Relaxed structures: Ir3Lu on amorphous Al2O3

The learned potential PET-MAD made the oxide and the electrode by melting and quenching. DFT then relaxed the atoms toward forces of 0.1 eV/Å.

A periodic stack of oxide and electrode (Al58Ir50Lu17O87), relaxed in r2SCAN:
212
Lattice="10.5 0 0 0 10.5 0 0 0 26.4677" pbc="T T T"
Al 6.941 4.102 0.028
O 10.036 10.388 0.088
O 7.558 8.553 0.285
Al 9.964 3.515 0.674
O 1.829 5.951 0.745
O 7.018 5.816 0.856
Al 0.21 6.49 0.907
O 4.367 1.78 1.422
O 1.234 3.286 1.413
O 9.141 2.069 1.459
O 4.093 4.715 1.456
O 2.432 9.665 1.541
O 6.776 0.323 1.637
O 6.551 3.348 1.588
O 9.864 5.06 1.694
Al 5.017 10.488 1.694
Al 9.979 0.497 1.782
Al 7.452 1.886 1.979
Al 7.349 9.114 1.978
O 5.577 8.717 2.123
Al 4.866 3.27 2.184
Al 2.697 5.539 2.187
O 0.335 7.752 2.175
O 9.025 9.715 2.547
O 0.864 1.097 2.63
Al 7.161 5.972 2.595
Al 1.874 8.434 2.667
O 7.888 7.559 2.846
O 3.106 7.19 2.852
Al 2.509 0.434 3.022
Al 1.303 2.858 3.175
Al 4.75 7.72 3.275
O 4.245 10.492 3.337
O 5.609 6.188 3.442
Al 9.506 8.039 3.375
Al 9.627 4.765 3.483
O 7.874 4.637 3.552
O 7.451 1.896 3.703
O 2.116 4.651 3.651
O 2.789 2.072 3.818
O 5.249 3.493 3.896
O 1.797 9.591 4.003
O 10.367 3.323 4.206
O 9.85 6.312 4.174
Al 7.083 3.397 4.63
Al 5.114 5.037 4.682
O 4.715 8.33 4.943
O 10.157 8.568 4.923
Al 4.846 10.127 4.974
Al 7.799 0.863 5.144
O 6.505 10.3 5.218
Al 0.57 10.092 5.282
O 9.476 0.505 5.365
Al 2.281 4.933 5.464
O 3.822 5.85 5.522
O 1.132 1.352 5.649
Al 2.772 1.877 5.602
Al 10.283 7.004 5.727
O 6.369 4.613 5.801
Al 10.032 2.213 5.902
O 8.034 2.517 5.92
O 3.674 0.389 6.1
O 1.12 5.954 6.267
O 2.779 3.466 6.388
Al 4.486 7.302 6.351
O 1.24 9.543 6.847
O 9.282 6.963 7.129
O 5.66 6.549 7.489
O 3.57 8.203 7.479
Al 2.89 9.853 7.515
Al 6.306 4.768 7.571
Ir 7.222 2.188 7.969
Lu 0.142 5.78 8.345
Lu 10.442 10.362 8.323
Ir 9.894 2.806 8.352
Lu 7.663 7.284 8.461
Lu 2.722 3.24 8.804
Ir 7.538 10.088 8.78
Ir 5.421 0.904 9.332
Ir 8.128 4.463 9.253
Lu 4.089 7.028 9.306
Ir 5.664 3.499 9.572
Ir 2.774 0.278 9.811
Ir 0.689 1.724 10.197
Ir 0.955 8.025 10.296
Ir 5.728 8.936 10.302
Ir 9.09 9.011 10.387
Lu 8.201 1.627 10.505
Ir 10.486 4.078 10.577
Ir 9.2 6.374 10.791
Ir 1.793 5.713 10.857
Ir 4.042 2.164 11.034
Ir 6.56 5.627 11.092
Ir 4.066 4.851 11.156
Ir 3.256 8.893 11.262
Ir 0.885 10.175 11.745
Ir 8.363 4.091 12.075
Ir 7.382 7.9 12.134
Ir 1.995 3.289 12.168
Ir 4.857 7.188 12.311
Ir 5.882 3.557 12.624
Ir 10.079 8.005 12.617
Lu 5.617 10.349 12.621
Ir 8.659 10.212 12.665
Ir 10.312 1.944 12.772
Ir 2.047 7.36 13.003
Ir 7.716 1.927 13.278
Lu 0.088 5.224 13.409
Ir 3.83 1.951 13.55
Ir 2.666 10.058 13.648
Lu 3.527 4.787 14.061
Lu 6.889 5.751 14.278
Ir 4.098 8.077 14.528
Ir 8.342 8.142 14.521
Ir 1.427 2.675 14.637
Lu 0.051 10.188 14.69
Ir 7.528 0.042 15.147
Ir 5.978 2.248 15.051
Ir 4.699 0.01 15.366
Ir 1.918 6.743 15.557
Lu 8.986 2.527 15.682
Ir 9.884 6.764 15.975
Ir 2.279 0.009 16.249
Ir 3.566 2.247 16.178
Ir 0.594 4.543 16.152
Ir 6.07 8.527 16.224
Ir 4.715 6.233 16.279
Ir 6.061 4.153 16.543
Ir 8.496 4.787 16.977
Ir 0.75 8.666 16.965
Ir 8.463 8.685 17.04
Ir 0.878 1.965 17.053
Ir 9.486 0.404 17.585
Lu 2.866 4.475 17.577
Lu 3.521 8.419 17.559
Lu 6.601 0.849 17.675
Lu 6.924 6.634 18.236
Al 10.44 3.819 18.547
Al 7.653 3.722 19.084
O 1.467 4.618 19.284
O 6.803 2.199 19.437
Al 8.459 9.424 19.381
Lu 0.896 10.147 19.38
O 3.681 8.941 19.658
O 9.282 3.287 19.896
O 6.705 4.954 19.907
O 6.707 10.123 19.864
O 5.892 7.392 20.03
Al 5.38 9.022 20.275
O 9.811 8.957 20.47
Al 2.042 5.636 20.559
O 1.707 7.403 20.614
Al 6.772 1.174 20.829
Al 5.567 5.856 20.825
O 0.465 1.122 20.913
O 3.82 5.581 20.908
O 9.922 5.954 21.136
Al 9.605 2.162 21.228
Al 0.021 7.552 21.261
Al 3.115 8.414 21.38
O 8.342 0.928 21.702
O 4.701 9.352 21.846
O 5.467 1.352 21.934
O 1.989 9.633 22.029
O 1.721 5.01 22.207
O 7.512 8.62 22.21
Al 1.501 0.851 22.284
O 2.602 2.098 22.293
Al 10.479 4.901 22.38
O 9.991 3.209 22.608
O 6.054 6.033 22.576
Al 4.196 2.241 22.786
Al 3.325 5.439 22.839
O 3.278 7.333 22.819
O 4.553 3.962 22.968
Al 8.26 9.988 22.985
O 0.219 7.722 23.087
Al 6.586 7.61 23.257
Al 5.256 10.247 23.309
O 7.426 3.402 23.607
Al 6.094 4.548 23.607
Al 1.321 9.019 23.602
O 0.701 0.229 23.778
O 6.897 0.219 23.843
O 9.744 5.316 23.947
O 5.321 8.534 24.129
O 4.383 1.103 24.186
Al 9.247 3.546 24.309
Al 9.416 7.052 24.285
O 9.076 9.106 24.313
Al 7.289 1.799 24.457
O 9.023 1.656 24.603
O 3.296 5.751 24.604
O 7.557 6.924 24.604
Al 3.832 7.542 24.608
O 2.461 8.796 24.997
Al 0.105 1.073 25.234
O 5.787 4.771 25.332
O 0.368 2.969 25.553
O 6.325 2.247 25.823
O 3.55 3.248 25.821
Al 4.628 1.685 25.937
O 1.856 1.01 26.029
O 8.619 3.948 26.015
Al 4.124 5.114 26.034
O 9.972 7.369 26.013
Al 9.102 8.975 26.037
O 4.774 6.984 26.127
Al 6.571 7.12 26.163
Al 2.748 10.003 26.301
Al 1.975 2.753 26.356
O 4.45 10.383 26.44

A periodic stack of oxide and electrode (Al58Ir50Lu17O87), relaxed in r2SCAN:
212
Lattice="10.5 0 0 0 10.5 0 0 0 27.261" pbc="T T T"
Al 3.048 5.907 0.151
O 6.373 3.296 0.338
Al 0.607 0.483 0.438
O 9.175 4.656 0.392
O 3.706 4.133 0.499
O 6.452 5.765 0.452
O 4.224 1.298 0.674
Al 5.978 1.636 0.699
Al 3.789 10.045 0.73
O 1.97 9.833 0.796
Al 3.032 2.586 0.926
O 1.365 5.926 0.968
Al 5.936 7.441 1.014
Al 1.333 7.902 0.99
Al 7.51 4.485 1.069
O 10.034 8.104 1.153
O 4.231 6.703 1.427
Al 10.373 5.252 1.571
O 5.177 9.368 1.615
O 10.433 1.144 1.923
O 6.421 1.336 2.41
O 8.23 9.734 2.386
O 6.905 7.518 2.471
O 2.561 2.446 2.63
O 9.261 6.208 2.568
O 2.149 7.859 2.627
O 0.351 3.993 2.736
Al 6.506 9.984 2.686
O 7.693 3.992 2.756
Al 8.884 8.034 2.787
Al 0.811 2.284 2.986
Al 3.444 6.649 3.052
Al 9.573 0.222 3.32
Al 7.243 2.47 3.608
O 2.817 5.091 3.626
O 10.192 9.062 3.628
Al 8.31 5.456 3.871
Al 1.14 8.241 4.009
Al 3.178 3.422 4.086
O 8.355 1.219 4.202
Al 6.304 7.442 4.153
O 0.396 1.187 4.303
Al 0.831 4.851 4.318
O 6.223 9.304 4.303
O 4.422 7.352 4.422
O 6.546 5.651 4.528
O 0.857 6.595 4.612
O 8.229 7.371 4.555
O 4.61 2.827 4.787
O 9.578 4.775 4.903
O 1.609 3.321 5.05
O 7.268 3.127 5.293
O 1.938 8.698 5.447
Al 0.69 1.927 5.884
Al 6.689 4.667 5.949
Al 3.505 8.048 5.884
Al 8.225 1.581 6.031
Al 6.09 9.761 5.989
O 6.427 0.973 6.274
Al 8.441 7.463 6.333
Al 5.237 2.388 6.388
Al 1.02 7.069 6.355
O 4.377 9.499 6.417
O 9.676 2.703 6.47
Al 9.594 4.501 6.707
O 10.069 8.118 6.708
O 8.867 0.116 6.82
O 7.07 8.49 6.797
O 8.032 5.592 6.859
O 2.725 6.857 6.94
O 1.162 0.62 6.961
O 0.505 5.478 7.07
O 5.702 3.979 7.187
O 3.981 1.751 7.429
Al 10.393 9.896 7.423
Al 3.782 0.037 7.831
Lu 7.688 9.751 8.624
Lu 2.058 5.671 8.723
Lu 6.967 4.637 8.993
Ir 1.005 1.487 9.056
Lu 3.836 2.557 9.574
Ir 6.617 1.475 9.746
Ir 8.801 2.678 9.836
Ir 4.805 9.574 9.762
Ir 10.213 9.784 9.896
Ir 9.68 5.39 10.159
Ir 0.882 3.545 10.386
Ir 0.747 7.527 10.371
Ir 3.475 7.345 10.462
Ir 4.848 5.093 10.743
Ir 8.649 7.767 10.678
Lu 2.325 10.2 10.739
Ir 5.924 7.479 10.83
Ir 6.879 9.819 11.299
Ir 10.482 1.332 11.454
Ir 4.749 0.896 11.637
Ir 2.392 5.086 11.603
Ir 7.461 5.604 11.57
Lu 6.707 2.915 12.002
Ir 9.399 3.801 12.218
Ir 9.286 9.723 12.42
Ir 3.8 3.169 12.541
Ir 2.245 7.492 12.633
Lu 10.085 6.588 12.889
Ir 7.406 7.897 13.097
Lu 4.661 9.058 13.187
Ir 1.246 3.19 13.254
Ir 1.221 9.566 13.34
Ir 7.267 0.515 13.444
Lu 4.905 5.602 13.393
Ir 2.685 1.005 13.47
Ir 9.536 1.641 13.81
Ir 7.689 5.195 14.098
Ir 5.016 1.353 14.296
Ir 2.185 5.494 14.266
Ir 7.396 2.702 14.803
Ir 9.821 9.511 14.99
Lu 10.088 4.156 15.35
Ir 6.186 7.092 15.278
Ir 0.946 1.451 15.441
Ir 8.751 7.248 15.386
Lu 2.059 8.156 15.659
Lu 3.143 3.154 15.756
Lu 6.792 9.807 15.823
Ir 3.23 0.275 16.11
Ir 4.013 5.938 16.145
Ir 6.087 4.524 16.166
Ir 8.989 1.051 16.43
Ir 5.698 2.001 16.654
Ir 1.552 5.597 16.829
Ir 0.808 10.155 17.21
Ir 8.102 3.441 17.298
Ir 4.991 8.056 17.317
Ir 9.179 8.835 17.436
Lu 7.454 6.394 17.921
Ir 4.95 0.114 18.057
Ir 9.964 4.996 18.152
Ir 0.695 7.516 18.216
Lu 0.069 2.265 18.354
Ir 2.787 9.266 18.351
Ir 7.048 9.221 18.463
Lu 3.458 6.256 18.944
Lu 7.193 1.589 19.226
O 9.124 1.33 19.824
O 7.169 5.877 20.016
Al 5.052 9.035 19.983
O 3.544 8.097 20.187
O 0.974 2.05 20.321
Al 0.631 6.189 20.32
O 4.618 5.043 20.475
O 1.975 4.953 20.658
Al 1.92 8.938 20.685
O 6.403 2.843 20.846
O 0.158 9.561 20.784
Al 10.358 0.8 20.865
Al 6.269 4.596 20.85
Al 1.136 3.464 21.307
O 9.667 6.655 21.324
Al 7.921 6.539 21.442
O 1.529 7.399 21.594
Al 3.534 4.468 21.705
O 5.288 9.136 21.745
Al 9.78 8.386 21.768
O 2.621 3.002 22.101
O 7.953 8.238 22.078
O 7.203 0.566 22.158
O 2.406 9.954 22.255
Al 6.039 2.061 22.432
O 7.093 5.286 22.425
O 0.078 4.154 22.474
O 10.169 0.999 22.642
Al 6.781 9.426 22.678
O 4.874 3.53 22.897
Al 4.12 9.677 22.965
O 4.607 0.97 23.064
O 3.402 5.57 23.126
Al 2.357 6.976 23.088
Al 8.495 1.192 23.23
O 10.358 8.973 23.289
Al 3.394 2.192 23.418
O 7.48 2.655 23.46
Al 1.048 10.403 23.467
Al 7.343 4.35 23.921
Al 0.069 4.979 23.947
O 3.386 8.217 23.909
O 0.93 6.553 24.129
O 1.893 1.353 24.212
O 5.864 9.344 24.197
Al 4.329 4.662 24.398
O 8.323 0.12 24.568
O 8.896 4.828 24.665
Al 0.159 8.084 24.744
O 3.357 3.217 24.937
O 6.018 4.485 25.091
O 1.372 9.397 25.119
O 0.655 3.973 25.376
Al 1.778 2.611 25.453
Al 2.911 8.64 25.566
O 9.431 7.638 25.786
O 4.076 5.689 25.938
Al 6.059 9.552 25.918
Al 8.414 0.8 26.124
Al 9.509 3.933 26.08
O 9.047 2.342 26.284
O 4.274 9.483 26.353
O 6.705 0.582 26.725
Al 5.347 4.647 26.799
O 2.377 7.544 26.814
O 7.007 8.432 27.023
O 9.601 10.275 26.976
O 1.649 1.957 27.132
Al 8.91 8.574 27.099

A periodic stack of oxide and electrode (Al58Ir50Lu17O87), relaxed in r2SCAN:
212
Lattice="10.5 0 0 0 10.5 0 0 0 27.5381" pbc="T T T"
O 4.217 5.305 0.086
O 10.189 7.272 0.064
Al 6.041 8.908 0.275
O 6.903 3.189 0.425
Al 5.237 3.852 0.381
Al 6.28 1.42 0.699
O 0.715 1.497 0.679
O 7.626 8.158 0.734
Al 0.888 3.299 0.769
O 0.599 9.445 1.053
O 1.578 6.305 1.261
Al 2.986 5.277 1.519
Al 8.258 3.114 1.612
O 7.965 1.337 1.706
O 2.49 3.521 1.661
Al 0.45 7.654 1.708
O 4.925 8.99 1.659
O 9.944 3.688 1.793
Al 1.152 0.339 1.996
O 5.101 1.28 2.042
O 4.968 4.013 2.139
Al 7.902 7.49 2.399
Al 3.725 2.439 2.509
O 9.456 6.653 2.525
O 6.279 6.666 2.571
O 2.769 0.69 2.663
O 7.815 4.388 2.755
Al 4.777 7.598 2.756
O 3.516 6.385 2.861
Al 8.559 0.28 3.029
Al 4.402 10.369 3.029
Al 6.184 4.921 3.061
Al 9.708 4.951 3.183
O 10.356 0.382 3.266
O 8.073 9.034 3.283
O 1.155 8.076 3.366
O 1.023 5.136 3.695
Al 2.023 6.59 4.04
O 4.513 8.676 4.093
O 3.543 3.082 4.178
O 0.786 2.663 4.423
O 4.93 0.739 4.537
O 7.96 0.967 4.459
Al 2.026 3.938 4.67
O 5.995 4.925 4.788
Al 0.364 1.015 4.866
O 9.135 4.454 5.01
O 7.867 6.893 5.003
Al 0.64 8.679 5.019
Al 8.069 8.589 5.104
Al 6.541 0.653 5.328
O 3.012 5.507 5.275
O 1.439 10.215 5.449
Al 4.413 2.239 5.539
Al 7.629 5.29 5.619
O 1.283 7.194 5.644
O 9.597 9.171 5.701
Al 10.246 3.318 5.789
Al 5.06 8.522 5.81
O 6.625 9.401 5.767
Al 4.663 5.341 5.925
O 10 1.652 6.309
O 6.091 2.044 6.272
O 2.986 1.703 6.382
O 1.201 4.191 6.402
O 5.18 6.903 6.588
O 3.803 9.29 6.697
Al 2.592 0.058 6.838
O 4.481 3.805 6.793
Al 1.726 5.958 6.821
O 7.112 4.691 7.221
Al 6.109 3.158 7.674
Lu 9.85 10.476 7.782
Lu 2.665 3.046 8.1
Lu 3.697 8.472 8.708
Lu 6.162 6.154 8.771
Ir 8.579 7.575 9.047
Ir 2.337 6.054 9.08
Ir 2.19 0.363 9.2
Ir 5.07 1.039 9.34
Ir 7.66 1.146 9.506
Ir 0.904 8.56 9.521
Lu 8.766 3.871 9.747
Ir 10.478 6.115 9.791
Ir 6.381 9.239 9.758
Ir 0.039 1.653 9.883
Ir 6.103 3.277 10.141
Ir 3.843 4.602 10.274
Ir 9.04 9.69 10.402
Ir 1.204 3.803 10.58
Ir 3.278 2.109 10.865
Ir 3.984 9.992 11.037
Lu 7.838 7.112 11.544
Ir 5.218 7.835 11.748
Ir 5.774 5.268 11.787
Lu 2.688 7.057 11.789
Lu 1.253 10.306 11.814
Ir 0.005 7.558 11.89
Lu 6.507 0.569 11.966
Ir 9.161 1.542 11.992
Ir 9.929 5.006 12.078
Ir 7.621 3.617 12.454
Ir 2.981 4.127 12.642
Ir 9.33 9.576 12.99
Ir 0.7 2.964 13.081
Ir 3.114 1.359 13.31
Ir 3.56 9.339 13.519
Ir 4.365 5.887 13.979
Lu 5.162 3.126 14.106
Ir 7.01 5.548 14.127
Ir 9.088 7.09 14.145
Ir 1.065 8.512 14.165
Lu 1.127 5.653 14.295
Lu 6.122 8.209 14.343
Ir 5.588 0.403 14.523
Ir 7.777 1.952 14.499
Ir 9.206 4.132 14.58
Lu 0.208 0.863 14.805
Ir 8.042 10.023 15.084
Ir 2.303 2.908 15.172
Ir 3.154 7.611 15.516
Ir 3.331 0.516 15.873
Ir 6.754 3.801 16.217
Ir 3.289 5.057 16.225
Ir 9.835 8.25 16.326
Ir 5.684 6.447 16.382
Ir 9.156 2.533 16.713
Ir 0.543 4.222 16.655
Ir 1.602 9.393 16.737
Ir 4.407 2.844 16.903
Lu 8.571 5.785 16.894
Ir 1.125 6.613 16.937
Ir 7.325 8.433 16.958
Ir 4.796 9.035 16.993
Lu 6.692 0.927 17.143
Ir 9.704 0.169 17.246
Lu 1.54 1.757 17.836
Lu 3.557 6.988 18.249
Ir 4.243 0.725 18.296
O 4.896 0.016 20.302
O 3.145 7.686 20.27
O 8.925 3.147 20.618
O 1.8 5.049 20.638
Al 3.858 9.196 20.913
O 5.973 2.886 21.035
Al 1.902 6.684 21.03
O 0.274 7.53 20.968
O 0.865 2.213 21.072
Al 6.021 1.05 21.209
Al 7.548 3.854 21.216
O 2.263 10.045 21.17
O 7.676 5.724 21.288
O 10.018 0.028 21.446
Al 9.618 1.842 21.504
Al 0.67 9.232 21.46
O 7.719 0.873 21.583
O 3.215 2.638 21.587
Al 1.689 3.69 21.613
Al 9.04 6.943 21.622
Al 2.136 1.19 21.8
O 8.15 8.366 21.859
Al 4.644 3.578 21.994
O 4.803 5.333 22.068
Al 8.501 9.969 22.273
O 4.505 8.631 22.475
Al 6.444 5.657 22.636
O 5.365 0.72 22.825
O 2.305 6.814 22.799
O 7.214 4.027 23.024
O 9.722 6.37 23.167
O 0.634 8.864 23.198
O 9.735 2.484 23.294
O 1.518 0.927 23.432
O 1.687 3.841 23.426
Al 4.004 7.079 23.446
Al 0.794 7.175 23.666
O 4.636 3.269 23.803
O 5.941 6.783 23.867
Al 4.862 9.771 23.91
O 8.967 10.257 23.972
Al 5.542 1.81 24.214
Al 8.325 3.145 24.164
Al 0.269 10.293 24.281
Al 0.922 2.376 24.375
Al 3.135 4.022 24.509
O 6.537 9.423 24.677
O 7.236 1.792 24.832
O 3.715 5.698 24.845
O 3.741 8.526 24.764
Al 9.344 5.954 24.898
O 4.497 0.682 25.058
Al 6.636 7.735 25.127
O 8.775 4.399 25.243
O 0.523 6.449 25.249
Al 7.828 0.084 25.349
O 0.146 1.241 25.525
O 2.502 2.674 25.476
O 8.28 7.294 25.588
O 0.86 9.323 25.678
Al 2.54 8.991 26.048
Al 3.482 1.419 26.291
Al 4.066 6.572 26.364
O 5.554 7.611 26.588
O 9.005 9.971 26.628
O 2.571 7.372 26.767
O 2.687 0.011 26.93
Al 0.374 0.115 26.954
O 1.036 4.475 27.046
Al 1.046 6.237 27.002
Al 8.914 8.247 27.012
O 6.418 0.004 27.205
O 4.665 2.355 27.236

A periodic stack of oxide and electrode (Al58Ir50Lu17O87), relaxed in r2SCAN:
212
Lattice="10.5 0 0 0 10.5 0 0 0 27.2908" pbc="T T T"
O 1.836 1.928 0.001
O 7.984 10.119 0.101
Al 3.693 1.738 0.309
O 4.558 3.284 0.319
O 5.668 8.016 0.391
Al 9.259 5.737 0.494
O 5.077 0.433 0.622
Al 2.043 5.975 0.574
Al 4.438 9.291 0.685
Al 9.82 10.152 0.748
O 8.685 4.039 0.801
Al 6.188 3.656 0.865
Al 6.79 0.493 1.046
O 8.163 6.904 0.979
O 9.838 1.348 1.131
O 0.384 5.563 1.098
O 1.178 10.05 1.118
O 7.116 2.198 1.167
O 2.304 7.606 1.199
Al 6.567 6.887 1.527
Al 1.211 1.365 1.653
O 5.767 5.246 1.693
Al 8.887 2.594 1.97
O 3.047 1.756 2.12
O 9.503 9.139 2.123
O 2.539 5.059 2.167
O 4.04 9.316 2.423
O 0.327 3 2.638
Al 0.806 4.727 2.691
Al 4.226 5.172 2.709
O 6.845 10.133 2.655
Al 2.948 7.956 2.788
O 6.917 7.566 3.155
Al 8.111 8.911 3.168
O 4.303 6.856 3.255
O 0.803 0.644 3.437
Al 0.265 9.467 3.378
O 8.139 2.366 3.538
Al 5.237 10.059 3.516
Al 3.738 2.368 3.634
O 1.554 8.294 3.766
O 5.139 1.252 3.95
O 4.627 3.935 3.879
O 10.464 5.155 4.112
Al 0.64 2.176 4.297
Al 5.654 7.316 4.383
O 9.345 9.04 4.452
Al 6.894 1.743 4.582
O 2.289 2.914 4.58
O 5.308 8.963 4.887
O 2.506 6.103 5.213
O 6.025 6.005 5.439
Al 1.678 7.59 5.481
O 7.531 0.396 5.571
Al 5.423 4.325 5.73
Al 2.432 4.432 5.692
O 10.288 1.953 5.803
O 6.253 2.778 5.833
Al 10.218 5.384 5.833
O 0.046 7.145 6.004
Al 9.367 8.443 6.127
O 7.72 7.879 6.315
O 2.09 9.028 6.297
Al 8.981 0.946 6.485
O 0.898 4.191 6.518
O 3.891 4.273 6.594
O 8.826 5.29 6.896
Lu 6.276 9.426 6.899
O 9.919 9.963 6.898
Al 7.277 6.191 7.011
O 1.849 1.206 7.387
Al 0.665 2.591 7.44
O 6.294 4.623 7.42
Al 1.207 10.012 7.425
O 8.283 2.13 7.562
Al 6.635 2.769 7.679
Lu 4.43 5.703 8.279
Lu 3.411 1.167 8.946
Lu 9.236 5.101 9.136
Ir 6.259 0.47 9.195
Ir 2.039 8.566 9.234
Ir 9.462 2.324 9.323
Ir 7.111 7.4 9.328
Ir 4.818 8.783 9.303
Ir 1.619 5.889 9.568
Ir 9.933 7.779 9.559
Ir 1.283 3.469 9.756
Ir 5.963 2.953 10.112
Ir 8.152 9.484 10.344
Ir 3.72 4.102 10.355
Ir 6.123 5.56 10.588
Ir 3.676 6.967 10.742
Lu 0.344 10.449 10.767
Ir 7.699 1.292 11.361
Ir 3.123 9.627 11.435
Ir 5.051 0.893 11.539
Ir 2.563 1.791 11.506
Ir 7.883 3.898 11.496
Ir 1.185 7.66 11.495
Ir 10.382 2.709 11.673
Lu 5.866 8.68 12.023
Lu 8.891 7.167 12.081
Lu 1.858 4.917 12.289
Ir 5.028 6.062 12.826
Lu 5.056 3.252 13.006
Ir 8.857 9.992 12.963
Ir 9.571 4.701 13.145
Ir 3.099 7.672 13.271
Ir 1.017 9.441 13.393
Ir 6.466 0.608 13.569
Ir 1.017 1.571 13.725
Ir 7.147 5.165 13.893
Ir 0.584 6.891 14.049
Lu 8.724 2.216 14.071
Lu 3.616 0.014 14.185
Ir 3.088 5.468 14.744
Ir 0.791 4.035 14.881
Ir 8.496 8.221 14.858
Ir 3.07 2.802 15.076
Lu 5.508 7.133 15.448
Ir 9.982 10.294 15.399
Ir 9.211 5.767 15.504
Ir 6.473 9.692 15.639
Ir 5.812 1.883 15.676
Ir 2.537 7.836 15.693
Ir 5.155 4.341 15.754
Ir 7.576 3.785 16.169
Ir 1.005 1.833 16.38
Ir 0.009 7.926 16.541
Ir 8.678 1.572 16.799
Ir 1.298 5.705 16.828
Ir 1.757 9.945 16.858
Ir 3.582 1.202 16.968
Ir 4.207 9.191 17.049
Ir 9.924 3.809 17.108
Ir 8.543 9.248 17.447
Lu 3.275 4.058 17.728
Lu 7.849 6.018 17.921
Lu 6.323 0.729 18.048
Ir 6.285 8.424 18.087
Lu 2.034 7.709 18.642
Lu 10.45 0.371 18.717
Al 0.21 5.131 19.159
O 9.289 6.272 19.511
Al 9.262 8.072 19.474
O 0.398 8.782 20.025
O 3.663 4.171 20.067
O 1.481 6.118 20.096
O 0.428 3.557 20.301
O 9.344 0.972 20.561
Al 2.177 3.237 20.77
O 2.216 1.502 20.878
O 6.324 6.059 20.874
Al 9.541 2.676 21.096
O 8.21 3.756 21.139
Al 4.728 5.198 21.128
O 8.364 8.487 21.082
Al 8.905 10.119 21.619
Al 2.07 6.012 21.715
Al 7.023 7.508 21.745
Al 1.056 8.794 21.652
O 2.728 9.387 21.711
O 3.774 6.608 21.771
Al 7.235 4.873 21.915
Al 3.106 0.725 22.136
O 2.098 4.311 22.201
O 5.634 4.121 22.347
O 5.791 8.54 22.49
O 10.429 9.808 22.547
O 1.208 7.279 22.564
Al 3.978 8.325 22.574
O 7.649 0.103 22.729
O 9.601 2.329 22.902
O 3.558 2.308 22.957
O 7.736 6.276 22.991
O 4.288 10.417 23.249
Al 5.151 2.832 23.547
Al 6.06 10.203 23.497
Al 2.703 3.872 23.828
Al 8.259 1.467 23.93
O 10.176 5.277 23.943
O 6.418 1.693 24.008
Al 10.203 3.504 24.11
O 2.395 5.636 24.253
Al 0.877 6.623 24.263
O 3.41 8.216 24.272
Al 0.013 9.65 24.324
O 10.034 7.861 24.4
Al 8.757 6.555 24.494
O 1.339 2.954 24.637
O 4.286 3.836 24.731
O 9.028 0.036 24.841
O 1.525 10.454 24.803
O 8.827 2.87 25.136
Al 3.734 9.926 25.051
O 5.621 9.493 25.163
Al 3.264 6.74 25.366
O 7.682 7.831 25.398
O 5.075 6.435 25.467
Al 1.91 1.521 25.582
O 3.636 1.139 25.761
Al 5.982 7.874 25.84
O 8.918 5.546 26.039
Al 8.561 9.24 25.99
O 1.559 7.185 26.07
Al 4.756 4.651 26.207
Al 8.207 3.954 26.325
O 6.513 4.253 26.491
O 10.248 9.115 26.626
O 3.26 9.187 26.69
O 3.303 5.492 26.797
Al 1.546 8.725 27.18
